Relaxed structures: R-3c AlF3(11-20) on Fm-3m SrF2(110)

2 cells of AlF3(11-20) on 3 of SrF2(110), with [2-201] along [1-1-2]; the film is strained by +4.3% and −1.9% in the plane and +1.0% along its normal. The learned potential PET-MAD placed the film on the substrate, for up to three pairs of terminations. DFT then relaxed up to 6 Å on each side of the interface, with the rest of the substrate held and the rest of the film rigid, and the same atoms of each slab alone.

The interface (32 Al, 150 F and 27 Sr atoms), relaxed in r2SCAN+rVV10:
209
Lattice="4.0827 5.7739 0 -8.1655 5.7739 0 0 0 51.2" pbc="T T F"
F -6.123 4.419 6.5
F -2.04 4.419 6.5
F 2.042 4.419 6.5
F -6.123 7.128 6.508
F -2.04 7.128 6.508
F 2.042 7.128 6.508
Sr 0 0 6.636
Sr -4.083 5.774 6.636
Sr 0 5.774 6.636
F 0.001 1.447 8.547
Sr -2.042 2.887 8.46
Sr 2.04 2.887 8.46
F -4.082 4.326 8.546
F 0.001 4.326 8.546
F -4.082 7.221 8.547
F 0.001 7.221 8.547
Sr -2.042 8.661 8.46
F -4.082 10.1 8.546
F -2.041 4.326 10.549
F 2.042 4.326 10.549
F -2.041 10.1 10.549
Sr -0.001 0 10.584
F -2.041 1.446 10.55
Sr -4.083 5.774 10.584
Sr -0.001 5.774 10.584
F -6.124 7.22 10.55
F -2.041 7.22 10.55
F 0 1.444 12.605
Sr -2.041 2.887 12.605
Sr 2.041 2.887 12.605
F -4.083 4.33 12.605
F 0 4.33 12.605
F -4.083 7.217 12.605
F 0 7.217 12.605
Sr -2.041 8.661 12.605
F -4.083 10.104 12.605
Sr 0 0 14.647
F -2.041 1.444 14.647
F -6.124 4.33 14.647
F -2.041 4.33 14.647
F 2.041 4.33 14.647
Sr -4.083 5.774 14.647
Sr 0 5.774 14.647
F -6.124 7.217 14.647
F -2.041 7.217 14.647
F 0 1.444 16.688
Sr -2.041 2.887 16.688
Sr 2.041 2.887 16.688
F -4.083 4.33 16.688
F 0 4.33 16.688
F -4.083 7.217 16.688
F 0 7.217 16.688
Sr -2.041 8.661 16.688
F -4.083 10.104 16.688
F -2.036 4.335 18.697
F 2.009 4.352 18.746
Sr -8.133 5.767 18.706
Sr -4.082 5.793 18.743
Sr -0.015 5.781 18.721
F -6.11 7.231 18.716
F -2.038 7.219 18.734
F 2.046 7.202 18.695
F -6.081 4.316 18.762
F 0.029 1.505 20.663
Sr -2.004 2.855 20.664
F -4.104 7.258 20.737
F 0.044 7.267 20.722
F -4.058 10.144 20.731
Sr 2.048 2.967 20.83
Sr -2.053 8.642 20.838
F -3.956 4.339 20.86
F -0.138 4.422 20.9
F -2.043 6.855 22.613
Sr 0.054 0.103 22.706
F -1.964 1.584 22.7
F 2.051 4.553 22.708
F -6.094 7.204 22.67
F -6.144 4.349 22.755
Sr -4.215 5.812 22.78
Sr 0.175 5.995 22.781
F -2.639 4.437 24.521
F 0.308 1.879 24.714
F -4.308 10.553 24.919
F -0.075 7.191 24.992
F -4.662 5.79 25.228
F -2.308 6.573 25.836
F 1.897 3.536 25.864
Al -3.301 5.029 25.997
Al 0.916 2.041 26.249
Al -1.09 7.771 26.219
Al 2.983 4.914 26.33
F -4.283 3.508 26.362
F -0.12 0.61 26.814
F -1.912 4.363 27.099
F 1.572 5.662 27.081
F -2.447 8.585 27.102
F -5.88 7.227 27.161
F 0.121 2.971 27.492
F -3.894 5.686 27.629
F -0.46 7.037 27.67
F -4.548 9.814 27.678
F -2.179 2.093 28.216
F -6.278 4.987 28.259
Al -1.194 3.571 28.544
Al -5.183 6.379 28.606
Al 0.923 6.418 28.619
Al -3.125 9.271 28.625
F -0.107 4.972 28.947
F -4.101 7.795 28.987
F -2.498 4.154 29.607
F 2.301 5.78 29.572
F -6.534 7.06 29.6
F -1.751 8.678 29.589
F -0.424 2.712 29.986
F -4.541 5.58 30.079
F 0.255 7.216 30.078
F -3.84 10.092 30.065
F 1.94 3.539 30.643
F -2.142 6.423 30.634
Al 0.924 2.088 31.043
Al -3.158 4.975 31.043
Al 2.962 4.976 31.046
Al -1.12 7.863 31.046
F -0.097 0.644 31.459
F -4.18 3.531 31.459
F -1.775 4.371 32.027
F 1.581 5.581 32.023
F -5.857 7.258 32.027
F -2.502 8.468 32.023
F 0.262 2.922 32.488
F -3.82 5.809 32.488
F -0.463 7.032 32.488
F -4.545 9.919 32.488
F -2.139 2.089 33.05
F -6.221 4.976 33.05
Al -1.12 3.533 33.467
Al -5.203 6.42 33.467
Al 0.924 6.419 33.465
Al -3.158 9.306 33.465
F -0.097 4.975 33.88
F -4.18 7.862 33.88
F -2.502 4.137 34.444
F 2.308 5.814 34.448
F -6.585 7.024 34.444
F -1.775 8.701 34.448
F -0.463 2.701 34.909
F -4.545 5.588 34.909
F 0.262 7.252 34.909
F -3.82 10.139 34.909
F 1.944 3.533 35.471
F -2.139 6.419 35.471
Al 0.924 2.088 35.886
Al -3.158 4.975 35.886
Al 2.962 4.976 35.888
Al -1.12 7.863 35.888
F -0.097 0.644 36.301
F -4.18 3.531 36.301
F -1.775 4.371 36.869
F 1.581 5.581 36.865
F -5.857 7.258 36.869
F -2.502 8.468 36.865
F 0.262 2.922 37.33
F -3.82 5.809 37.33
F -0.463 7.032 37.33
F -4.545 9.919 37.33
F -2.139 2.089 37.892
F -6.221 4.976 37.892
Al -1.12 3.533 38.309
Al -5.203 6.42 38.309
Al 0.924 6.419 38.307
Al -3.158 9.306 38.307
F -0.097 4.975 38.722
F -4.18 7.862 38.722
F -2.495 4.163 39.294
F 2.294 5.796 39.305
F -6.578 7.05 39.294
F -1.788 8.683 39.305
F -0.461 2.726 39.774
F -4.543 5.613 39.774
F 0.26 7.223 39.77
F -3.822 10.11 39.77
F 1.94 3.538 40.374
F -2.143 6.425 40.374
Al 0.903 2.097 40.748
Al -3.179 4.984 40.748
Al 2.986 4.969 40.751
Al -1.096 7.856 40.751
F -0.091 0.642 41.11
F -4.173 3.529 41.11
F -1.816 4.388 41.721
F -5.898 7.275 41.721
F 1.646 5.561 41.76
F -2.437 8.448 41.76
F 0.25 2.843 42.267
F -3.833 5.73 42.267
F -0.434 7.103 42.265
F -4.516 9.99 42.265
F -2.112 2.074 42.6
F -6.195 4.961 42.6
Al -1.154 3.547 43.119
Al -5.237 6.434 43.119
Al 0.956 6.417 43.139
Al -3.127 9.304 43.139
F -0.077 4.962 43.449
F -4.16 7.849 43.449
F -1.937 3.669 44.561
F -6.02 6.556 44.561
F 1.557 6.45 44.665
F -2.526 9.337 44.665

The strained slab of R-3c AlF3(11-20) alone (32 Al and 96 F atoms), relaxed in r2SCAN+rVV10:
128
Lattice="4.0827 5.7739 0 -8.1655 5.7739 0 0 0 33.6" pbc="T T F"
F 0.144 2.187 6.903
F -0.31 7.8 6.893
F -4.308 10.607 6.938
F -4.031 5.159 6.953
F 1.968 3.54 8.022
F -2.113 6.427 8.024
Al 0.913 2.106 8.347
Al -1.067 7.869 8.345
Al -3.192 5.014 8.355
Al 3.038 4.961 8.353
F -0.075 0.654 8.878
F -4.158 3.547 8.875
F -1.786 4.288 9.19
F 1.634 5.681 9.193
F -5.854 7.171 9.203
F -2.465 8.573 9.202
F 0.238 2.954 9.734
F -0.389 7.019 9.731
F -3.832 5.846 9.765
F -4.485 9.903 9.762
F -2.118 2.099 10.369
F -6.201 4.987 10.372
Al -1.119 3.55 10.712
Al -5.199 6.436 10.727
Al 0.965 6.422 10.714
Al -3.119 9.311 10.726
F -0.079 4.987 11.08
F -4.163 7.876 11.103
F -2.474 4.186 11.695
F 2.323 5.787 11.695
F -6.562 7.069 11.697
F -1.756 8.681 11.698
F -0.42 2.737 12.167
F -4.514 5.621 12.184
F 0.271 7.238 12.17
F -3.805 10.13 12.181
F 1.964 3.545 12.753
F -2.117 6.428 12.754
Al 0.947 2.099 13.157
Al -3.136 4.986 13.157
Al 2.984 4.988 13.159
Al -1.098 7.875 13.159
F -0.075 0.656 13.572
F -4.158 3.542 13.572
F -1.752 4.382 14.14
F 1.603 5.592 14.136
F -5.835 7.269 14.14
F -2.48 8.479 14.136
F 0.285 2.933 14.601
F -3.798 5.82 14.601
F -0.44 7.043 14.601
F -4.523 9.93 14.601
F -2.116 2.1 15.164
F -6.199 4.987 15.164
Al -1.098 3.544 15.58
Al -5.181 6.431 15.58
Al 0.947 6.43 15.578
Al -3.136 9.317 15.578
F -0.075 4.986 15.993
F -4.158 7.873 15.993
F -2.48 4.149 16.558
F 2.33 5.826 16.561
F -6.563 7.036 16.558
F -1.752 8.713 16.561
F -0.441 2.713 17.022
F -4.523 5.6 17.022
F 0.285 7.263 17.022
F -3.798 10.15 17.022
F 1.966 3.544 17.585
F -2.116 6.431 17.585
Al 0.947 2.099 17.999
Al -3.136 4.986 17.999
Al 2.984 4.988 18.001
Al -1.098 7.875 18.001
F -0.075 0.656 18.414
F -4.158 3.542 18.414
F -1.752 4.382 18.982
F 1.603 5.592 18.979
F -5.835 7.269 18.982
F -2.48 8.479 18.979
F 0.285 2.933 19.443
F -3.798 5.82 19.443
F -0.44 7.043 19.443
F -4.523 9.93 19.443
F -2.116 2.1 20.006
F -6.199 4.987 20.006
Al -1.098 3.544 20.423
Al -5.181 6.431 20.423
Al 0.947 6.43 20.42
Al -3.136 9.317 20.42
F -0.075 4.986 20.835
F -4.158 7.873 20.835
F -2.473 4.175 21.407
F 2.316 5.807 21.419
F -6.556 7.061 21.407
F -1.766 8.694 21.419
F -0.438 2.738 21.888
F -4.521 5.625 21.888
F 0.283 7.234 21.884
F -3.8 10.121 21.884
F 1.962 3.549 22.487
F -2.121 6.436 22.487
Al 0.926 2.108 22.861
Al -3.157 4.995 22.861
Al 3.009 4.981 22.865
Al -1.074 7.868 22.865
F -0.068 0.653 23.224
F -4.151 3.54 23.224
F -1.793 4.399 23.835
F -5.876 7.286 23.835
F 1.668 5.572 23.873
F -2.415 8.459 23.873
F 0.272 2.854 24.38
F -3.81 5.741 24.38
F -0.411 7.114 24.379
F -4.494 10.001 24.379
F -2.09 2.085 24.713
F -6.173 4.972 24.713
Al -1.131 3.559 25.232
Al -5.214 6.446 25.232
Al 0.978 6.428 25.252
Al -3.105 9.315 25.252
F -0.055 4.973 25.563
F -4.137 7.86 25.563
F -1.915 3.681 26.674
F -5.998 6.568 26.674
F 1.579 6.461 26.778
F -2.503 9.348 26.778
